Relaxed structures from a DFT study of one Ne atom in amorphous ZrO2

They can include metastable forms, forms that only their symmetry keeps from distorting, and reference structures, such as a clean host or a free molecule. Many lattices were held, and may come from another functional. Learned potentials proposed many of the starting structures, and made any amorphous part.

A cell of the film with one added Ne (1 Ne, 72 O and 36 Zr atoms), relaxed in r2SCAN+rVV10:
109
Lattice="10.782 -0.2417 0.271 -0.2384 11.3992 0.0377 0.2715 0.0354 10.8581" pbc="T T T"
O 2.541 5.716 0.336
Zr 7.756 9.19 0.359
Zr 0.275 10.786 0.55
Zr 3.782 1.028 0.632
O 3.291 3.022 0.601
O 9.932 6.124 0.715
O 4.975 7.596 0.947
O 7.6 7.277 1.005
O 5.559 4.619 1.106
Zr 0.675 5.091 1.078
O 1.546 9.355 1.345
O 5.618 1.841 1.379
Zr 2.755 7.619 1.384
O 9.547 9.228 1.441
O 6.693 10.303 1.882
O 9.396 0.996 1.996
O 10.013 3.544 1.986
O 1.267 0.384 2.12
O 0.924 6.873 2.101
O 3.777 10.987 2.074
Zr 7.313 0.989 2.225
Zr 6.188 6.257 2.167
Zr 3.847 4.076 2.337
Zr 9.782 7.434 2.514
O 3.788 6.153 2.592
O 1.818 4.354 2.762
O 8.132 5.861 2.973
O 3.381 8.614 3.168
Zr 5.125 9.987 3.193
O 7.315 2.782 3.302
Zr 1.909 10.191 3.269
O 4.183 2.653 3.62
O 5.823 7.79 3.583
O 0.287 8.939 3.555
Zr 10.642 0.985 3.746
Zr 8.822 4.114 3.724
O 6.301 0.348 3.907
O 5.459 4.945 3.89
O 1.609 2.117 4.129
O 8.626 8.171 4.096
Zr 3.954 6.887 4.471
O 9.137 -0.156 4.567
O 10.075 2.681 4.617
O 10.358 5.332 4.638
Zr 1.153 4.111 4.73
O 3.325 10.873 4.69
Zr 5.735 3.031 4.799
O 0.698 11.174 4.76
O 5.77 9.658 5.229
Zr 7.046 7.945 5.292
O 2.525 5.816 5.419
Zr 9.941 9.435 5.375
O 8.122 4.244 5.643
Zr 7.399 -0.097 5.731
Zr 2.409 1.218 5.737
O 3.175 8.347 5.779
O 7.183 1.907 5.931
O 4.421 1.605 6.086
O 2.218 3.263 6.23
O 5.157 6.736 6.221
O 8.02 9.447 6.232
O 10.25 7.608 6.411
Zr 4.131 10.061 6.439
Zr 9.5 5.681 6.558
O 5.457 3.862 6.728
O 7.67 6.635 6.659
O 10.55 3.898 6.912
O 0.963 1.374 7.235
Zr 8.515 2.798 7.26
Zr 3.021 6.845 7.295
O 10.374 9.975 7.347
O 8.617 0.525 7.534
O 2.743 11.058 7.482
O 5.774 11.208 7.471
Zr 6.214 5.496 7.682
Zr 4.944 2.181 7.938
Zr 1.079 3.331 8.032
Ne 6.785 8.586 7.982
O 4.227 8.855 8.123
O 8.094 4.62 8.164
O 2.152 5.167 8.201
O 1.694 8.072 8.193
Zr 10.492 8.19 8.386
Zr 10.397 0.122 8.621
O 7.016 2.245 8.623
O 10.117 6.137 8.556
O 3.104 2.693 8.69
O 4.386 6.23 8.727
O 9.886 2.333 8.903
Zr 2.555 9.813 9.113
Zr 7.151 0.166 9.153
O 5.336 3.95 9.283
O 0.498 10.016 9.436
O 6.767 6.495 9.488
Zr 3.398 4.508 9.71
O 8.959 8.116 9.698
O 5.264 1.065 9.839
Zr 5.255 7.93 9.836
O 8.647 10.729 9.924
Zr 8.738 6.011 10.059
O 6.276 9.706 10.085
O 0.888 3.883 10.208
O 0.305 1.085 10.257
O 3.33 8.401 10.382
O 2.528 11.293 10.497
Zr 6.61 3.12 10.7
O 8.401 4.052 10.834
O 7.969 1.488 10.951
Zr 9.907 2.432 11.104

A cell of the film with one added Ne (1 Ne, 72 O and 36 Zr atoms), relaxed in r2SCAN+rVV10:
109
Lattice="10.782 -0.2417 0.271 -0.2384 11.3992 0.0377 0.2715 0.0354 10.8581" pbc="T T T"
O 2.544 5.73 0.304
Zr 7.752 9.169 0.34
O 3.45 3.061 0.531
Zr 3.839 1.026 0.607
Zr 0.258 10.721 0.564
O 9.94 6.165 0.712
O 5.006 7.65 0.917
O 7.595 7.251 0.972
O 5.617 4.645 1.107
Zr 0.664 5.137 1.053
Ne 1.266 2.359 1.34
O 5.644 1.841 1.374
Zr 2.778 7.625 1.352
O 1.542 9.316 1.357
O 9.519 9.2 1.479
O 6.664 10.313 1.826
O 9.971 3.632 1.964
O 9.374 1.063 2.056
O 0.935 6.879 2.107
O 3.764 11 2.071
O 1.124 0.204 2.224
Zr 7.312 0.993 2.225
Zr 6.194 6.3 2.159
Zr 3.884 4.101 2.321
O 3.828 6.179 2.547
Zr 9.776 7.419 2.575
O 1.854 4.383 2.755
O 8.137 5.888 2.986
O 3.387 8.606 3.156
Zr 5.118 9.989 3.168
O 7.291 2.799 3.307
Zr 1.867 10.121 3.323
O 4.176 2.649 3.583
O 5.825 7.801 3.597
O 0.255 8.886 3.62
Zr 8.808 4.119 3.716
Zr 10.592 0.928 3.81
O 6.302 0.342 3.896
O 5.421 4.946 3.888
O 1.582 2.079 4.106
O 8.591 8.172 4.172
Zr 3.958 6.877 4.447
O 10.06 2.683 4.603
O 10.354 5.336 4.632
Zr 1.148 4.103 4.692
O 3.292 10.876 4.691
O 8.858 11.181 4.652
Zr 5.714 3.022 4.787
O 0.666 11.132 4.836
O 5.75 9.681 5.217
O 2.53 5.815 5.4
Zr 7 7.955 5.369
Zr 9.895 9.407 5.441
O 8.109 4.265 5.649
Zr 2.394 1.21 5.732
Zr 7.363 -0.104 5.759
O 3.176 8.344 5.758
O 7.181 1.907 5.928
O 4.41 1.614 6.058
O 2.198 3.259 6.199
O 5.171 6.738 6.201
O 10.271 7.595 6.435
O 7.934 9.421 6.386
Zr 4.12 10.061 6.425
Zr 9.496 5.679 6.562
O 5.449 3.855 6.712
O 7.682 6.665 6.723
O 10.538 3.892 6.905
O 0.973 1.371 7.256
Zr 8.517 2.798 7.257
Zr 3.025 6.841 7.271
O 10.344 9.962 7.391
O 8.621 0.525 7.544
O 2.757 11.072 7.489
O 5.74 11.263 7.465
Zr 6.228 5.488 7.667
Zr 4.962 2.165 7.912
Zr 1.078 3.345 8.019
O 4.275 8.856 8.094
O 8.102 4.613 8.164
O 2.159 5.171 8.173
O 1.733 8.089 8.188
Zr 10.521 8.175 8.405
O 7.022 2.245 8.617
O 10.133 6.123 8.565
Zr 10.408 0.126 8.652
O 3.124 2.701 8.667
O 4.395 6.226 8.701
O 9.894 2.326 8.908
Zr 7.184 0.16 9.135
Zr 2.58 9.839 9.12
O 5.368 3.967 9.257
O 6.793 6.548 9.426
O 0.53 10.004 9.442
Zr 3.426 4.516 9.681
O 9.004 8.117 9.718
O 5.288 1.026 9.828
Zr 5.279 7.932 9.775
O 6.35 9.651 9.929
O 8.669 10.734 9.957
Zr 8.746 6.018 10.057
O 0.873 3.911 10.178
O 0.273 1.059 10.308
O 3.358 8.435 10.365
O 2.518 11.307 10.532
Zr 6.609 3.13 10.694
O 8.402 4.061 10.816
O 7.98 1.499 10.941
Zr 9.895 2.452 11.104

A cell of the film with one added Ne (1 Ne, 72 O and 36 Zr atoms), relaxed in r2SCAN+rVV10:
109
Lattice="10.782 -0.2417 0.271 -0.2384 11.3992 0.0377 0.2715 0.0354 10.8581" pbc="T T T"
O 2.537 5.694 0.322
Zr 7.783 9.16 0.323
Zr 0.272 10.762 0.529
Zr 3.787 1.017 0.608
O 3.285 3.01 0.578
O 9.811 5.973 0.828
O 4.991 7.628 0.904
O 7.603 7.263 1.012
O 5.568 4.61 1.08
Zr 0.674 5.051 1.104
Zr 2.767 7.62 1.335
O 1.559 9.353 1.322
O 5.617 1.837 1.35
O 9.561 9.176 1.431
O 6.667 10.282 1.804
O 9.37 0.947 1.981
O 10.04 3.459 2.019
O 0.907 6.879 2.046
O 1.234 0.357 2.111
Zr 6.172 6.261 2.142
O 3.775 10.977 2.05
Zr 7.295 0.967 2.193
Zr 3.853 4.064 2.311
O 3.804 6.157 2.531
Zr 9.731 7.38 2.542
O 1.831 4.363 2.767
O 8.074 5.838 3.011
O 3.371 8.598 3.13
Zr 5.127 9.953 3.141
O 7.296 2.766 3.28
Zr 1.883 10.164 3.253
O 4.171 2.62 3.577
O 5.813 7.775 3.582
O 0.256 8.917 3.552
Zr 10.606 0.967 3.737
Zr 8.803 4.086 3.714
O 6.296 0.316 3.863
O 5.396 4.925 3.874
O 1.573 2.118 4.099
O 8.583 8.155 4.135
Zr 3.958 6.856 4.424
O 10.34 5.32 4.603
O 8.867 11.187 4.596
O 10.023 2.64 4.662
Zr 1.135 4.1 4.721
O 3.287 10.874 4.669
O 0.664 11.165 4.739
Zr 5.708 3.008 4.778
O 5.764 9.666 5.19
Zr 7.002 7.938 5.35
O 2.519 5.81 5.398
Zr 9.899 9.419 5.367
O 8.101 4.262 5.638
Zr 7.379 -0.113 5.721
Zr 2.403 1.212 5.693
O 3.226 8.331 5.72
O 7.185 1.895 5.893
O 4.415 1.615 6.04
O 2.215 3.261 6.204
O 5.169 6.702 6.191
O 7.948 9.415 6.342
O 10.237 7.593 6.388
Zr 4.132 10.055 6.392
Zr 9.486 5.676 6.552
O 5.457 3.839 6.71
O 7.67 6.665 6.73
O 10.557 3.907 6.895
O 0.977 1.367 7.209
Zr 8.521 2.781 7.225
Zr 3.044 6.835 7.246
O 10.358 9.97 7.321
O 5.749 11.25 7.437
O 8.623 0.517 7.51
O 2.784 11.087 7.46
Zr 6.224 5.471 7.668
Zr 4.947 2.148 7.91
Zr 1.085 3.329 8.013
O 1.737 8.156 8.019
O 4.292 8.848 8.067
O 8.111 4.599 8.156
O 2.151 5.177 8.192
Zr 10.51 8.19 8.345
O 10.137 6.126 8.547
Zr 10.414 0.119 8.602
O 7.02 2.232 8.586
O 3.105 2.691 8.667
O 4.401 6.213 8.697
O 9.898 2.316 8.876
Zr 7.182 0.145 9.112
Zr 2.588 9.838 9.069
O 5.343 3.933 9.263
O 6.801 6.516 9.448
O 0.533 10.023 9.391
Zr 3.407 4.499 9.691
O 9.039 8.079 9.729
O 5.278 1.033 9.819
Zr 5.283 7.921 9.765
O 6.37 9.631 9.911
O 8.687 10.72 9.913
Zr 8.752 5.981 10.053
O 0.316 1.077 10.246
O 0.866 3.884 10.202
Ne 0.965 7.519 10.251
O 3.361 8.425 10.331
O 2.527 11.293 10.476
Zr 6.614 3.095 10.669
O 8.406 4.006 10.812
O 7.965 1.454 10.913
Zr 9.908 2.407 11.091

A cell of the film with one added Ne (1 Ne, 72 O and 36 Zr atoms), relaxed in r2SCAN+rVV10:
109
Lattice="10.782 -0.2417 0.271 -0.2384 11.3992 0.0377 0.2715 0.0354 10.8581" pbc="T T T"
Zr 9.629 2.38 0.293
Zr 7.727 9.175 0.337
O 2.537 5.694 0.389
O 3.272 3.014 0.643
Zr 0.27 10.772 0.577
Zr 3.774 1.021 0.656
O 9.906 6.073 0.715
O 5.025 7.646 0.968
O 5.557 4.625 1.139
Zr 0.66 5.091 1.122
O 7.67 7.301 1.121
O 5.604 1.847 1.41
Zr 2.745 7.622 1.403
O 9.515 9.238 1.406
O 1.581 9.374 1.351
O 6.649 10.296 1.846
O 10.021 3.518 2.049
O 1.259 0.398 2.139
O 9.371 0.982 2.05
O 0.855 6.928 2.057
O 3.766 10.994 2.111
Zr 6.196 6.267 2.194
Zr 7.287 0.977 2.251
Zr 3.837 4.085 2.362
Zr 9.666 7.446 2.487
O 3.791 6.17 2.605
O 1.815 4.388 2.827
O 8.127 5.808 3
O 3.365 8.613 3.194
Zr 5.12 9.949 3.2
O 7.291 2.773 3.344
Zr 1.893 10.209 3.277
O 0.118 9.115 3.44
O 5.826 7.768 3.641
O 4.171 2.667 3.65
Zr 10.616 0.947 3.792
Zr 8.818 4.079 3.766
O 6.29 0.312 3.917
O 5.435 4.965 3.93
O 1.589 2.095 4.16
O 8.575 8.1 4.192
Zr 4.005 6.833 4.505
Ne 1.326 7.337 4.469
O 10.035 2.621 4.703
O 10.357 5.264 4.693
O 3.29 10.854 4.734
O 8.857 11.197 4.653
Zr 5.713 3.041 4.842
Zr 1.147 4.053 4.782
O 0.678 11.16 4.806
O 5.757 9.659 5.245
Zr 7.005 7.934 5.425
Zr 9.875 9.424 5.406
O 2.687 5.689 5.54
O 8.089 4.268 5.693
Zr 7.362 -0.105 5.769
Zr 2.395 1.179 5.781
O 3.242 8.29 5.817
O 7.169 1.903 5.952
O 4.403 1.612 6.108
O 2.199 3.217 6.283
O 5.235 6.723 6.262
O 10.249 7.601 6.423
O 7.947 9.426 6.388
Zr 4.127 10.03 6.461
Zr 9.495 5.668 6.593
O 5.449 3.857 6.772
O 7.705 6.679 6.818
O 10.548 3.881 6.96
O 0.97 1.347 7.294
Zr 8.52 2.778 7.281
Zr 3.044 6.795 7.332
O 10.358 9.968 7.371
O 2.742 11.029 7.508
O 5.737 11.24 7.487
O 8.611 0.525 7.552
Zr 6.244 5.478 7.73
Zr 4.942 2.165 7.966
Zr 1.074 3.309 8.084
O 4.269 8.837 8.149
O 8.117 4.6 8.22
O 1.705 8.067 8.18
O 2.144 5.147 8.269
Zr 10.497 8.183 8.4
O 7.017 2.24 8.643
O 10.151 6.121 8.571
Zr 10.391 0.106 8.657
O 3.105 2.674 8.74
O 4.402 6.193 8.759
O 9.88 2.312 8.942
Zr 2.56 9.793 9.141
Zr 7.154 0.157 9.153
O 5.338 3.931 9.328
O 6.788 6.514 9.524
O 0.505 10.002 9.457
O 8.98 8.084 9.73
Zr 3.4 4.483 9.76
Zr 5.261 7.906 9.826
O 5.276 1.046 9.874
O 6.326 9.64 9.945
O 8.646 10.735 9.953
Zr 8.768 5.979 10.056
O 0.3 1.072 10.299
O 0.869 3.868 10.262
O 3.328 8.361 10.392
O 2.534 11.287 10.507
Zr 6.614 3.108 10.734
O 8.403 4.034 10.875
O 7.962 1.476 10.983

A cell of the film with one added Ne (1 Ne, 72 O and 36 Zr atoms), relaxed in r2SCAN+rVV10:
109
Lattice="10.8604 0.1515 -0.11 0.1508 10.7587 0.045 -0.1126 0.0447 11.4632" pbc="T T T"
O 4.901 6.287 -0.019
O 1.954 2.777 0.167
O 10.147 8.818 0.201
Zr 8.137 9.265 0.303
O 0.155 0.547 0.422
O 10.047 3.065 0.401
Zr 10.339 5.082 0.458
Zr 6.922 5.758 0.542
Zr 3.576 7.599 0.768
O 6.141 3.807 1.205
O 6.708 10.464 1.162
Ne 3.535 4.334 1.266
O 7.712 7.586 1.293
Zr 4.704 10.644 1.39
O 1.765 9.021 1.58
Zr 0.933 1.915 1.663
O 8.598 4.927 1.798
O 10.586 6.748 1.854
O 9.061 10.305 1.897
O 2.772 0.837 2.105
O 2.862 6.55 2.335
Zr 10.618 8.941 2.33
O 0.472 4.047 2.367
O 4.38 8.759 2.462
O 6.188 6.1 2.675
O 5.37 1.083 2.933
Zr 7.441 0.436 2.967
O 10.236 1.789 2.964
O 7.641 2.489 3.058
Zr 8.52 6.564 3.116
Zr 1.272 5.802 3.245
Zr 6.103 3.95 3.275
Zr 9.417 3.569 3.403
O 9.229 8.368 3.64
Zr 2.516 9.023 3.604
O 4.21 3.56 3.677
Zr 3.599 1.673 3.821
O 6.703 9.467 3.841
O 0.796 10.204 3.771
O 1.011 7.699 3.959
Zr 5.488 7.703 4.08
O 7.836 4.801 4.2
O 1.67 2.313 4.259
O 10.179 5.62 4.264
O 3.634 10.429 4.644
O 8.834 10.871 4.724
O 7.412 7.145 4.802
Zr 10.616 0.93 4.886
O 3.563 7.811 4.943
O 1.882 5.218 5.156
O 9.69 2.821 5.287
O 5.222 6.002 5.3
Zr 8.086 9.038 5.377
O 6.277 3.488 5.529
O 3.762 1.875 5.947
Zr 7.062 5.39 6.031
Zr 2.105 3.282 6.05
O 5.87 8.801 6.149
Zr 10.768 6.183 6.187
O 9.784 7.972 6.164
Zr 3.455 6.343 6.41
Zr 4.648 10.453 6.423
O 0.793 1.748 6.648
O 6.08 0.937 6.663
O 10.914 10.335 6.723
O 3.699 4.316 6.903
O 9.043 4.99 6.863
Zr 5.255 2.871 7.079
O 1.595 6.896 7.175
O 0.751 4.297 7.323
Zr 9.942 3.17 7.389
O 7.552 6.92 7.426
O 8.069 9.625 7.399
O 3.075 10.37 7.672
O 8.761 1.599 7.93
O 6.259 4.65 7.895
O 4.603 7.067 7.997
Zr 10.005 8.976 7.953
Zr 1.115 0.4 8.214
Zr 6.377 8.246 8.319
Zr 7.22 0.529 8.541
O 10.104 6.872 8.521
O 5.423 10.072 8.533
O 2.914 2.008 8.606
O 5.669 1.888 8.955
Zr 8.247 5.578 8.993
O 0.959 8.741 9.031
O 0.389 2.239 9.144
O 9.134 3.798 9.23
O 2.855 5.45 9.19
Zr 1.25 6.661 9.28
Zr 4.923 5.515 9.452
O 10.323 10.685 9.452
Zr 3.894 0.389 9.569
O 6.596 6.883 9.815
O 7.596 9.458 9.798
Zr 2.171 3.503 9.865
O 1.998 0.102 10.106
O 4.283 3.717 10.206
Zr 9.69 1.865 10.3
O 6.75 4.516 10.339
O 7.676 1.44 10.509
O 0.656 5.044 10.466
Zr 5.984 2.723 10.941
O 8.748 6.042 10.924
O 1.919 7.571 10.985
Zr 0.882 9.538 11.03
O 4.534 1.297 11.308
O 4.133 9.445 11.279

A cell of the film with one added Ne (1 Ne, 72 O and 36 Zr atoms), relaxed in r2SCAN+rVV10:
109
Lattice="10.8604 0.1515 -0.11 0.1508 10.7587 0.045 -0.1126 0.0447 11.4632" pbc="T T T"
O 10.185 8.793 0.187
O 2.037 2.877 0.336
Zr 8.18 9.24 0.258
O 10.061 3.052 0.423
O 0.204 0.555 0.465
Zr 10.333 5.072 0.465
Zr 6.928 5.768 0.541
Zr 3.55 7.537 0.755
O 6.711 10.391 1.108
O 6.121 3.833 1.198
O 7.747 7.592 1.29
Zr 4.711 10.598 1.352
O 1.783 8.985 1.571
Zr 0.949 1.917 1.733
O 8.581 4.917 1.806
O 10.558 6.728 1.856
O 9.066 10.268 1.863
O 2.814 6.256 2.087
O 2.768 0.712 2.164
Zr 10.642 8.906 2.307
O 0.401 4.033 2.41
O 4.358 8.695 2.42
O 6.205 6.12 2.671
Zr 7.439 0.417 2.92
O 5.386 1.057 2.878
O 10.219 1.776 2.992
O 7.631 2.482 3.036
Zr 8.538 6.562 3.118
Zr 1.289 5.764 3.223
Zr 6.112 3.969 3.252
Zr 9.407 3.558 3.414
O 4.224 3.559 3.596
Zr 2.531 9.123 3.575
O 9.287 8.356 3.664
Zr 3.64 1.672 3.803
O 1.095 7.693 3.842
O 6.718 9.451 3.822
O 0.769 10.209 3.794
Zr 5.501 7.711 4.059
O 1.714 2.345 4.196
O 7.845 4.8 4.207
O 10.185 5.643 4.298
O 3.709 10.428 4.657
O 8.798 10.879 4.686
O 7.432 7.148 4.808
O 3.561 7.751 4.81
Zr 10.548 0.91 4.93
O 1.929 5.217 5.122
O 9.677 2.812 5.314
O 5.244 5.998 5.284
Zr 8.13 9.031 5.361
O 6.259 3.498 5.529
O 3.762 1.899 5.929
Zr 2.102 3.284 6.022
Zr 7.067 5.389 6.028
O 5.792 8.788 6.143
Ne 1.731 9.032 6.052
Zr 10.733 6.21 6.211
Zr 3.46 6.33 6.339
O 9.811 8.023 6.26
Zr 4.664 10.486 6.448
O 0.829 1.732 6.631
O 6.068 0.974 6.682
O 10.683 10.456 6.847
O 3.686 4.333 6.902
O 9.036 4.997 6.888
Zr 5.239 2.902 7.093
O 1.616 6.81 7.199
O 0.731 4.293 7.272
O 7.975 9.697 7.297
Zr 9.954 3.186 7.411
O 7.573 6.942 7.413
O 3.103 10.425 7.711
O 6.257 4.669 7.896
O 8.753 1.624 7.971
O 4.582 7.048 7.975
Zr 9.812 9.003 8.147
Zr 1.065 0.4 8.225
Zr 6.34 8.231 8.261
Zr 7.218 0.552 8.525
O 10.064 6.881 8.587
O 5.479 10.076 8.608
O 2.939 2.063 8.66
O 5.686 1.925 8.963
Zr 8.239 5.588 9.003
O 0.898 8.761 8.984
O 0.393 2.245 9.166
O 9.139 3.809 9.252
O 2.848 5.44 9.267
Zr 1.234 6.671 9.269
Zr 4.915 5.525 9.457
O 10.335 10.715 9.527
Zr 3.885 0.407 9.575
O 7.915 9.347 9.649
O 6.582 6.911 9.799
Zr 2.199 3.52 9.972
O 1.985 0.134 10.101
Zr 9.683 1.869 10.326
O 4.298 3.734 10.259
O 6.754 4.526 10.337
O 7.67 1.388 10.534
O 0.643 5.044 10.472
O 8.738 6.042 10.938
O 1.931 7.616 10.927
Zr 5.98 2.73 10.952
Zr 0.912 9.553 11.028
O 4.107 9.452 11.239
O 4.533 1.303 11.323
O 4.81 6.332 11.437

A cell of the film with one added Ne (1 Ne, 72 O and 36 Zr atoms), relaxed in r2SCAN+rVV10:
109
Lattice="10.8604 0.1515 -0.11 0.1508 10.7587 0.045 -0.1126 0.0447 11.4632" pbc="T T T"
O 4.937 6.252 -0.005
O 10.192 8.798 0.193
O 2.114 2.857 0.323
O 10.213 3.07 0.32
Zr 8.18 9.216 0.275
O 0.201 0.54 0.448
Zr 10.368 5.081 0.473
Zr 6.942 5.724 0.564
Zr 3.579 7.52 0.778
Ne 8.218 1.944 1.131
O 6.732 10.402 1.119
O 6.165 3.764 1.223
O 7.76 7.558 1.297
Zr 4.723 10.585 1.362
O 1.79 8.965 1.591
Zr 0.954 1.931 1.696
O 8.613 4.868 1.819
O 10.584 6.729 1.867
O 9.063 10.227 1.906
O 2.777 0.722 2.139
O 2.859 6.283 2.167
Zr 10.645 8.897 2.323
O 0.43 4.027 2.405
O 4.371 8.688 2.454
O 6.221 6.096 2.681
O 5.386 1.042 2.889
Zr 7.434 0.398 2.983
O 10.211 1.782 2.974
Zr 8.535 6.543 3.123
Zr 1.299 5.755 3.238
O 7.598 2.462 3.315
Zr 6.113 3.939 3.295
Zr 9.419 3.56 3.481
O 4.212 3.546 3.62
Zr 2.531 9.087 3.605
O 9.292 8.322 3.678
Zr 3.625 1.657 3.796
O 6.725 9.454 3.844
O 0.789 10.192 3.803
O 1.092 7.678 3.903
Zr 5.5 7.697 4.09
O 1.698 2.322 4.203
O 7.85 4.813 4.23
O 10.196 5.611 4.292
O 3.69 10.427 4.661
O 8.843 10.847 4.715
O 7.426 7.141 4.811
Zr 10.593 0.893 4.926
O 3.562 7.799 4.904
O 1.921 5.222 5.142
O 9.729 2.809 5.332
O 5.234 6.006 5.3
Zr 8.146 9.006 5.375
O 6.244 3.523 5.557
O 3.759 1.889 5.929
Zr 2.114 3.28 6.019
Zr 7.068 5.391 6.049
Zr 10.772 6.198 6.196
O 5.842 8.781 6.153
O 9.81 7.982 6.25
Zr 3.462 6.347 6.394
Zr 4.679 10.453 6.433
O 6.076 0.963 6.65
O 0.847 1.724 6.64
O 10.844 10.346 6.782
O 3.689 4.328 6.904
O 9.055 4.996 6.883
Zr 5.222 2.888 7.098
O 1.619 6.869 7.191
O 0.762 4.301 7.288
O 8.037 9.67 7.312
Zr 9.982 3.185 7.408
O 7.585 6.93 7.431
O 3.115 10.362 7.69
O 8.829 1.576 7.891
O 6.266 4.665 7.917
O 4.61 7.056 8
Zr 9.891 8.971 8.108
Zr 1.117 0.369 8.202
Zr 6.389 8.234 8.302
Zr 7.251 0.549 8.474
O 2.968 2.026 8.648
O 10.091 6.869 8.594
O 5.501 10.073 8.586
O 5.684 1.905 8.938
Zr 8.258 5.57 9.008
O 0.938 8.726 9.028
O 0.435 2.241 9.154
O 9.137 3.778 9.23
O 2.873 5.426 9.237
Zr 1.261 6.652 9.28
Zr 4.939 5.521 9.463
O 10.38 10.698 9.479
Zr 3.913 0.384 9.567
O 7.892 9.341 9.673
O 6.604 6.893 9.821
Zr 2.217 3.499 9.959
O 2.017 0.105 10.1
O 4.32 3.717 10.241
Zr 9.729 1.841 10.267
O 7.695 1.38 10.385
O 6.775 4.505 10.351
O 0.676 5.03 10.473
Zr 5.985 2.711 10.92
O 8.756 6.011 10.947
O 1.948 7.572 10.964
Zr 0.938 9.532 11.041
O 4.557 1.273 11.311
O 4.137 9.413 11.261

A cell of the film with one added Ne (1 Ne, 72 O and 36 Zr atoms), relaxed in r2SCAN+rVV10:
109
Lattice="10.8604 0.1515 -0.11 0.1508 10.7587 0.045 -0.1126 0.0447 11.4632" pbc="T T T"
O 4.902 6.3 -0.015
O 10.157 8.707 -0.016
Zr 8.096 9.172 0.169
O 2.074 2.918 0.291
O 0.227 0.597 0.387
Zr 10.271 4.959 0.376
O 10.003 2.967 0.454
Zr 6.902 5.742 0.551
Zr 3.508 7.52 0.789
O 6.619 10.262 1.052
O 6.136 3.797 1.16
O 7.799 7.544 1.291
Zr 4.648 10.587 1.365
Zr 0.967 1.996 1.648
O 1.686 8.973 1.569
O 10.574 6.561 1.739
O 9.001 10.139 1.71
O 8.55 4.86 1.823
Zr 10.553 8.505 2.039
O 2.794 6.195 2.093
O 2.686 0.698 2.221
O 0.401 4.03 2.33
O 4.301 8.665 2.429
O 5.424 1.17 2.725
O 6.229 6.078 2.674
Ne 0.236 10.434 2.733
Zr 7.42 0.337 2.816
O 7.756 2.397 3.028
O 10.44 1.851 3.147
Zr 8.413 6.499 3.133
Zr 6.199 3.848 3.203
Zr 1.298 5.696 3.237
Zr 9.46 3.553 3.452
O 4.321 3.549 3.556
O 9.287 8.275 3.58
O 1.04 7.727 3.727
Zr 2.471 9.222 3.664
Zr 3.644 1.705 3.813
O 6.742 9.44 3.777
Zr 5.427 7.808 4.136
O 1.867 2.688 4.162
O 7.837 4.751 4.247
O 10.183 5.616 4.264
O 4.11 10.412 4.48
O 8.862 10.808 4.561
O 1.44 10.504 4.713
O 7.385 7.151 4.808
O 3.461 7.89 4.929
Zr 10.519 0.922 5.089
O 1.883 5.336 5.179
O 5.175 6.099 5.329
Zr 8.181 9.017 5.313
O 9.652 2.848 5.386
O 6.208 3.51 5.541
O 3.717 1.889 5.918
Zr 2.099 3.337 6.038
Zr 7.001 5.394 6.022
O 5.793 8.795 6.13
Zr 10.726 6.233 6.191
O 9.793 8.027 6.248
Zr 3.397 6.413 6.399
Zr 4.644 10.498 6.397
O 6.043 0.994 6.668
O 0.811 1.81 6.682
O 3.673 4.375 6.89
O 9.008 5.029 6.903
O 10.658 10.449 6.882
Zr 5.188 2.917 7.105
O 1.555 6.928 7.203
O 7.98 9.74 7.225
O 0.724 4.373 7.32
O 7.543 6.951 7.405
Zr 9.958 3.248 7.452
O 3.076 10.401 7.657
O 6.221 4.693 7.896
O 8.756 1.666 7.993
O 4.557 7.1 8.011
Zr 1.074 0.391 8.187
Zr 6.324 8.25 8.233
Zr 9.775 9.01 8.18
Zr 7.203 0.568 8.469
O 2.963 2.076 8.61
O 10.018 6.91 8.615
O 5.473 10.091 8.613
O 5.674 1.938 8.941
Zr 8.198 5.61 8.997
O 0.885 8.776 8.991
O 0.398 2.261 9.182
O 2.823 5.47 9.216
O 9.141 3.846 9.311
Zr 1.192 6.693 9.271
Zr 4.89 5.559 9.466
O 10.321 10.72 9.507
Zr 3.876 0.417 9.553
O 7.926 9.347 9.554
O 6.569 6.958 9.808
Zr 2.187 3.543 9.904
O 1.974 0.161 10.051
O 4.273 3.749 10.223
Zr 9.661 1.832 10.29
O 6.712 4.542 10.318
O 0.632 5.029 10.446
O 7.632 1.361 10.515
Zr 5.955 2.72 10.919
O 8.692 6.03 10.944
O 1.906 7.601 10.935
Zr 0.926 9.576 11.003
O 4.512 1.289 11.306
O 4 9.463 11.258
